Relaxed structures: P21/c Ba3P14(010) on P63/mmc MoSe2(0001)

2 cells of Ba3P14(010) on 14 of MoSe2(0001), with [100] along [11-20]; the film is strained by +4.7% and −2.8% in the plane and −0.7% along its normal. The learned potential PET-MAD placed the film on the substrate, for up to three pairs of terminations. DFT then relaxed up to 6 Å on each side of the interface, with the rest of the substrate held and the rest of the film rigid, and the same atoms of each slab alone.

The interface (18 Ba, 56 Mo, 84 P and 112 Se atoms), relaxed in r2SCAN+rVV10:
270
Lattice="-6.6199 0 0 1.655 -20.0656 0 0 0 60.48" pbc="T T F"
Se -3.305 -19.11 7.511
Se 0.005 -19.11 7.511
Se -4.96 -16.244 7.511
Se -1.65 -16.244 7.511
Se -3.305 -13.377 7.511
Se 0.005 -13.377 7.511
Se -4.96 -10.511 7.511
Se -1.65 -10.511 7.511
Se -3.305 -7.644 7.511
Se 0.005 -7.644 7.511
Se -4.96 -4.778 7.511
Se -1.65 -4.778 7.511
Se -3.305 -1.911 7.511
Se 0.005 -1.911 7.511
Mo -4.962 -18.155 9.166
Mo -1.652 -18.155 9.166
Mo -3.307 -15.289 9.166
Mo 0.003 -15.289 9.166
Mo -4.962 -12.422 9.166
Mo -1.652 -12.422 9.166
Mo -3.307 -9.556 9.166
Mo 0.003 -9.556 9.166
Mo -4.962 -6.689 9.166
Mo -1.652 -6.689 9.166
Mo -3.307 -3.823 9.166
Mo 0.003 -3.823 9.166
Mo -4.962 -0.956 9.166
Mo -1.652 -0.956 9.166
Se -3.307 -19.112 10.815
Se 0.002 -19.112 10.815
Se -4.962 -16.245 10.815
Se -1.653 -16.245 10.815
Se -3.308 -13.379 10.815
Se 0.002 -13.379 10.815
Se -4.963 -10.512 10.815
Se -1.653 -10.512 10.815
Se -3.308 -7.646 10.815
Se 0.002 -7.646 10.815
Se -4.962 -4.779 10.815
Se -1.653 -4.779 10.815
Se -3.307 -1.912 10.815
Se 0.002 -1.912 10.815
Se -4.965 -18.155 14.1
Se -1.655 -18.155 14.1
Se -3.31 -15.288 14.1
Se 0 -15.288 14.1
Se -4.965 -12.422 14.1
Se -1.655 -12.422 14.1
Se -3.31 -9.555 14.1
Se 0 -9.555 14.1
Se -4.965 -6.689 14.1
Se -1.655 -6.689 14.1
Se -3.31 -3.822 14.1
Se 0 -3.822 14.1
Se -4.965 -0.955 14.1
Se -1.655 -0.955 14.1
Mo -3.31 -19.11 15.759
Mo 0 -19.11 15.759
Mo -4.965 -16.244 15.759
Mo -1.655 -16.244 15.759
Mo -3.31 -13.377 15.759
Mo 0 -13.377 15.759
Mo -4.965 -10.51 15.759
Mo -1.655 -10.51 15.759
Mo -3.31 -7.644 15.759
Mo 0 -7.644 15.759
Mo -4.965 -4.777 15.759
Mo -1.655 -4.777 15.759
Mo -3.31 -1.911 15.759
Mo 0 -1.911 15.759
Se -4.965 -18.155 17.418
Se -1.655 -18.155 17.418
Se -3.31 -15.288 17.418
Se 0 -15.288 17.418
Se -4.965 -12.422 17.418
Se -1.655 -12.422 17.418
Se -3.31 -9.555 17.418
Se 0 -9.555 17.418
Se -4.965 -6.689 17.418
Se -1.655 -6.689 17.418
Se -3.31 -3.822 17.418
Se 0 -3.822 17.418
Se -4.965 -0.955 17.418
Se -1.655 -0.955 17.418
Se -3.31 -19.11 20.663
Se 0 -19.11 20.663
Se -4.965 -16.244 20.663
Se -1.655 -16.244 20.663
Se -3.31 -13.377 20.663
Se 0 -13.377 20.663
Se -4.965 -10.51 20.663
Se -1.655 -10.51 20.663
Se -3.31 -7.644 20.663
Se 0 -7.644 20.663
Se -4.965 -4.777 20.663
Se -1.655 -4.777 20.663
Se -3.31 -1.911 20.663
Se 0 -1.911 20.663
Mo -4.965 -18.155 22.322
Mo -1.655 -18.155 22.322
Mo -3.31 -15.288 22.322
Mo 0 -15.288 22.322
Mo -4.965 -12.422 22.322
Mo -1.655 -12.422 22.322
Mo -3.31 -9.555 22.322
Mo 0 -9.555 22.322
Mo -4.965 -6.689 22.322
Mo -1.655 -6.689 22.322
Mo -3.31 -3.822 22.322
Mo 0 -3.822 22.322
Mo -4.965 -0.955 22.322
Mo -1.655 -0.955 22.322
Se -3.31 -19.11 23.981
Se 0 -19.11 23.981
Se -4.965 -16.244 23.981
Se -1.655 -16.244 23.981
Se -3.31 -13.377 23.981
Se 0 -13.377 23.981
Se -4.965 -10.51 23.981
Se -1.655 -10.51 23.981
Se -3.31 -7.644 23.981
Se 0 -7.644 23.981
Se -4.965 -4.777 23.981
Se -1.655 -4.777 23.981
Se -3.31 -1.911 23.981
Se 0 -1.911 23.981
Se -4.949 -18.118 27.249
Se -1.644 -18.122 27.247
Se -3.301 -15.257 27.243
Se 0.012 -15.259 27.245
Se -4.956 -12.394 27.239
Se -1.648 -12.415 27.218
Se -3.314 -9.516 27.199
Se 0.013 -9.512 27.203
Se -4.962 -6.641 27.216
Se -1.653 -6.642 27.223
Se -3.303 -3.776 27.237
Se 0.002 -3.779 27.237
Se -4.954 -0.916 27.254
Se -1.649 -0.916 27.25
Mo -1.652 -10.484 28.832
Mo -3.294 -19.071 28.914
Mo 0.012 -19.073 28.903
Mo -4.951 -16.204 28.907
Mo -1.646 -16.209 28.9
Mo -3.3 -13.343 28.898
Mo 0.006 -13.342 28.895
Mo -4.957 -10.467 28.877
Mo -3.311 -7.61 28.871
Mo 0.004 -7.602 28.873
Mo -4.959 -4.736 28.886
Mo -1.654 -4.739 28.894
Mo -3.299 -1.879 28.909
Mo 0.004 -1.875 28.899
Se -4.952 -18.11 30.55
Se -1.645 -12.367 30.542
Se -3.279 -9.529 30.511
Se -0.023 -9.527 30.498
Se -4.959 -6.651 30.527
Se -1.659 -6.658 30.536
Se -1.635 -18.111 30.57
Se -3.294 -15.246 30.564
Se 0.005 -15.247 30.558
Se -4.959 -12.37 30.553
Se -3.307 -3.796 30.561
Se 0.004 -3.79 30.556
Se -4.96 -0.932 30.558
Se -1.641 -0.921 30.575
P -5.086 -8.752 33.043
P -3.425 -19.13 33.483
P -5.09 -16.194 33.727
P -0.166 -7.57 33.746
P 1.184 -18.365 33.906
P -5.834 -5.609 34.033
Ba -0.007 -1.55 34.497
P -3.646 -8.314 34.572
Ba 0.876 -11.145 34.905
P -2.355 -18.042 34.977
P -3.461 -16.084 35.104
P -4.204 -6.269 35.263
P -0.323 -8.375 35.801
P 1.054 -18.732 36.061
Ba -0.294 -15.709 36.392
P -4.915 -8.029 36.488
P -3.187 -12.286 36.554
Ba -1.255 -5.434 36.573
P -4.092 -2.301 36.564
P -3.788 -17.685 36.683
P -2.049 -2.227 37.242
P -1.167 -12.273 37.265
P -4.187 -14.011 37.533
P -5.043 -4.02 37.603
Ba -1.387 -19.271 38.299
Ba -2.308 -9.202 38.349
P -4.514 -11.922 38.395
P -5.366 -1.899 38.418
P -2.685 -14.928 38.789
P -3.549 -4.906 38.878
P 0.619 -16.828 39.325
P -1.537 -13.144 39.258
P -0.209 -6.795 39.325
P -2.364 -3.112 39.258
P -3.115 -11.816 40.034
P -3.943 -1.784 40.034
P -4.435 -18.164 40.106
P -5.262 -8.132 40.106
P 1.017 -19.966 40.554
P 0.19 -9.933 40.554
P -0.814 -16.935 40.94
P -1.642 -6.902 40.94
Ba -5.184 -14.21 40.998
Ba -6.011 -4.177 40.998
P -0.486 -19.026 41.792
P -1.313 -8.993 41.792
P -4.114 -17.233 42.067
P -4.941 -7.2 42.067
P 0.469 -17.267 42.787
P -0.358 -7.234 42.787
Ba -4.112 -10.391 42.9
Ba -4.94 -0.358 42.9
P -1.259 -13.549 43.043
P -2.086 -3.516 43.043
P -3.299 -13.582 43.753
P -4.126 -3.549 43.753
P -0.297 -11.787 44.017
P -1.125 -1.754 44.017
Ba -2.224 -16.597 44.808
Ba -3.052 -6.564 44.808
P 0.043 -13.868 44.881
P -0.784 -3.835 44.881
P -1.794 -10.833 45.254
P -2.622 -0.8 45.254
P -2.961 -12.636 45.706
P -3.789 -2.603 45.706
P -4.299 -18.994 45.768
P -5.126 -8.961 45.768
P -1.391 -13.973 46.488
P -2.218 -3.94 46.488
P 0.757 -17.656 46.562
P -0.07 -7.623 46.562
P -4.69 -15.857 47.01
P -5.518 -5.824 47.01
P -2.89 -18.882 47.41
Ba 0.71 -11.602 47.443
P -3.718 -8.849 47.41
Ba -0.117 -1.57 47.443
P -3.206 -16.786 48.264
P -4.034 -6.753 48.264
P 0.393 -18.587 48.523
P -0.434 -8.554 48.523
P -4.21 -18.525 49.235
P -5.037 -8.492 49.235
Ba -0.365 -15.368 49.297
Ba -1.193 -5.335 49.297
P -3.28 -12.614 49.495
P -4.108 -2.582 49.495
P -1.21 -12.397 50.094
P -2.038 -2.365 50.094
P -4.054 -14.345 50.715
P -4.881 -4.312 50.715
Ba -1.696 -19.703 50.868
Ba -2.523 -9.671 50.868
P -4.432 -12.292 51.507
P -5.26 -2.259 51.507
P -2.396 -15.105 51.816
P -3.224 -5.072 51.816
P -1.342 -13.216 52.15
P -2.169 -3.183 52.15
P -2.933 -11.966 52.994
P -3.761 -1.933 52.994

The strained slab of P21/c Ba3P14(010) alone (18 Ba and 84 P atoms), relaxed in r2SCAN+rVV10:
102
Lattice="-6.6199 0 0 1.655 -20.0656 0 0 0 33.6" pbc="T T F"
P -4.448 -18.823 6.705
P -5.275 -8.79 6.705
P 0.586 -17.575 7.549
P -0.242 -7.543 7.549
P -4.96 -15.706 7.895
P -5.788 -5.673 7.895
P -2.946 -18.535 8.195
P -3.773 -8.502 8.195
Ba 0.913 -11.098 8.784
Ba 0.085 -1.066 8.784
P -3.318 -16.499 9.022
P -4.145 -6.466 9.022
P 0.439 -18.418 9.61
P -0.388 -8.385 9.61
P -4.114 -18.236 10.233
P -4.941 -8.204 10.233
Ba -0.401 -15.451 10.375
Ba -1.228 -5.418 10.375
P -3.188 -12.315 10.458
P -4.015 -2.283 10.458
P -1.173 -12.222 11.18
P -2.001 -2.189 11.18
P -4.165 -14.049 11.446
P -4.992 -4.016 11.446
Ba -1.479 -19.205 12.215
Ba -2.306 -9.172 12.215
P -4.506 -11.947 12.296
P -5.333 -1.914 12.296
P -2.691 -14.941 12.74
P -3.518 -4.908 12.74
P -1.519 -13.146 13.148
P -2.347 -3.113 13.148
P 0.636 -16.829 13.215
P -0.191 -6.797 13.215
P -3.098 -11.818 13.924
P -3.925 -1.785 13.924
P -4.417 -18.166 13.996
P -5.245 -8.133 13.996
P 1.035 -19.968 14.444
P 0.207 -9.935 14.444
P -0.797 -16.936 14.829
P -1.624 -6.904 14.829
Ba -5.166 -14.211 14.887
Ba -5.994 -4.178 14.887
P -0.468 -19.027 15.681
P -1.296 -8.994 15.681
P -4.096 -17.234 15.956
P -4.923 -7.201 15.956
P 0.487 -17.269 16.676
P -0.34 -7.236 16.676
Ba -4.095 -10.392 16.79
Ba -4.922 -0.359 16.79
P -1.241 -13.55 16.932
P -2.069 -3.517 16.932
P -3.281 -13.583 17.643
P -4.109 -3.55 17.643
P -0.28 -11.788 17.907
P -1.107 -1.756 17.907
Ba -2.207 -16.599 18.698
Ba -3.034 -6.566 18.698
P 0.061 -13.869 18.771
P -0.767 -3.836 18.771
P -1.777 -10.834 19.143
P -2.604 -0.802 19.143
P -2.944 -12.637 19.595
P -3.771 -2.604 19.595
P -4.281 -18.995 19.658
P -5.109 -8.962 19.658
P -1.373 -13.975 20.378
P -2.201 -3.942 20.378
P 0.775 -17.658 20.451
P -0.052 -7.625 20.451
P -4.673 -15.858 20.899
P -5.5 -5.826 20.899
P -2.873 -18.883 21.3
Ba 0.728 -11.604 21.332
P -3.7 -8.85 21.3
Ba -0.1 -1.571 21.332
P -3.188 -16.788 22.154
P -4.016 -6.755 22.154
P 0.411 -18.588 22.412
P -0.417 -8.556 22.412
P -4.192 -18.526 23.125
P -5.02 -8.493 23.125
Ba -0.348 -15.369 23.186
Ba -1.175 -5.337 23.186
P -3.263 -12.616 23.385
P -4.09 -2.583 23.385
P -1.192 -12.399 23.983
P -2.02 -2.366 23.983
P -4.036 -14.347 24.604
P -4.864 -4.314 24.604
Ba -1.678 -19.705 24.758
Ba -2.506 -9.672 24.758
P -4.415 -12.293 25.396
P -5.242 -2.26 25.396
P -2.379 -15.106 25.706
P -3.206 -5.073 25.706
P -1.324 -13.217 26.039
P -2.151 -3.184 26.039
P -2.916 -11.967 26.883
P -3.743 -1.935 26.883
